Relaxed structures: R-3 MnTiO3(0001) on R-3 ZnTiO3(0001)

1 cell of MnTiO3(0001) on 1 of ZnTiO3(0001), with [11-20] along [1-210]; the film is strained by −0.9% and −0.9% in the plane and +0.3% along its normal. The learned potential PET-MAD placed the film on the substrate, for up to three pairs of terminations. DFT then relaxed up to 6 Å on each side of the interface, with the rest of the substrate held and the rest of the film rigid, and the same atoms of each slab alone.

The interface (8 Mn, 48 O, 16 Ti and 8 Zn atoms), relaxed in r2SCAN+rVV10:
80
Lattice="5.0694 0 0 -2.5347 4.3902 0 0 0 50.4" pbc="T T F"
Zn 2.531 4.39 7.671
O 3.213 0.046 7.903
O 0.966 1.579 7.904
O 3.417 2.761 7.904
Ti -0.003 2.925 8.729
Ti 2.533 1.462 9.215
O -0.863 1.6 10.082
O 1.575 2.839 10.085
O -0.716 4.333 10.084
Zn 2.534 4.388 10.945
Zn 0 2.926 11.663
O 3.517 0.088 12.505
O 0.852 1.301 12.505
O 3.235 3.002 12.505
Ti 2.535 1.463 13.32
Ti 0 0 13.881
O 1.682 0.163 14.697
O 4.087 1.375 14.697
O 1.835 2.852 14.697
Zn 0 2.927 15.529
Zn 2.535 1.463 16.28
O 0.7 1.538 17.112
O -1.553 3.015 17.112
O 0.852 4.227 17.112
Ti 0 0 17.928
Ti 0 2.927 18.489
O -0.7 1.389 19.304
O 1.682 3.09 19.304
O -0.982 4.302 19.304
Zn 2.534 1.464 20.117
Zn 5.068 0.001 20.88
O 3.233 0.076 21.692
O 0.979 1.554 21.692
O 3.386 2.766 21.692
Ti -0.002 2.929 22.485
Ti 2.532 1.465 23.071
O -0.853 1.623 23.873
O 1.554 2.846 23.873
O -0.71 4.318 23.872
Zn 5.066 0.002 24.718
Mn -0.004 2.929 25.453
O 3.525 0.118 26.308
O 0.866 1.278 26.307
O 3.201 3.002 26.308
Ti 2.53 1.466 27.142
Ti 5.065 0.003 27.683
O 1.665 0.179 28.522
O 4.077 1.36 28.522
O 1.848 2.859 28.522
Mn -0.005 2.929 29.44
Mn 2.529 1.465 30.119
O 0.691 1.553 31.043
O -1.545 3.014 31.043
O 0.839 4.22 31.044
Ti 5.064 0.002 31.866
Ti -0.005 2.929 32.428
O -0.7 1.378 33.252
O 1.686 3.101 33.251
O -1.001 4.306 33.251
Mn 2.53 1.465 34.174
Mn 5.064 0.002 34.847
O 3.225 0.09 35.771
O 0.989 1.55 35.771
O 3.373 2.756 35.771
Ti -0.005 2.929 36.593
Ti 2.53 1.465 37.156
O -0.849 1.638 37.979
O 1.533 2.843 37.979
O -0.7 4.305 37.979
Mn 5.064 0.001 38.892
Mn -0.006 2.928 39.452
O 3.49 0.078 40.392
O 0.847 1.328 40.391
O 3.249 2.99 40.392
Ti 2.527 1.465 41.253
Ti 5.062 0.002 41.763
O 1.634 0.182 42.578
O 4.086 1.334 42.579
O 1.862 2.881 42.578
Mn -0.007 2.929 42.893

The strained slab of R-3 MnTiO3(0001) alone (8 Mn, 24 O and 8 Ti atoms), relaxed in r2SCAN+rVV10:
40
Lattice="5.0694 0 0 -2.5347 4.3902 0 0 0 30.24" pbc="T T F"
Mn -0.006 2.927 6.528
O 3.507 0.145 6.933
O 0.898 1.276 6.933
O 3.182 2.97 6.933
Ti 2.529 1.464 7.8
Ti 5.063 0 8.226
O 1.653 0.158 9.138
O 4.097 1.357 9.138
O 1.836 2.874 9.138
Mn -0.006 2.927 10.072
Mn 2.528 1.463 10.737
O 0.689 1.551 11.651
O -1.547 3.012 11.651
O 0.837 4.218 11.652
Ti 5.063 0 12.474
Ti -0.007 2.926 13.037
O -0.701 1.376 13.86
O 1.684 3.099 13.859
O -1.003 4.304 13.859
Mn 2.528 1.463 14.782
Mn 5.063 0 15.455
O 3.224 0.087 16.379
O 0.988 1.548 16.379
O 3.372 2.754 16.379
Ti -0.006 2.927 17.201
Ti 2.528 1.463 17.764
O -0.851 1.636 18.587
O 1.532 2.841 18.587
O -0.701 4.303 18.588
Mn 2.528 4.389 19.5
Mn -0.007 2.925 20.06
O 3.488 0.076 21
O 0.846 1.325 20.999
O 3.248 2.987 21
Ti 2.525 1.462 21.861
Ti 5.06 0 22.371
O 1.633 0.18 23.186
O 4.085 1.332 23.187
O 1.861 2.879 23.186
Mn -0.009 2.927 23.501
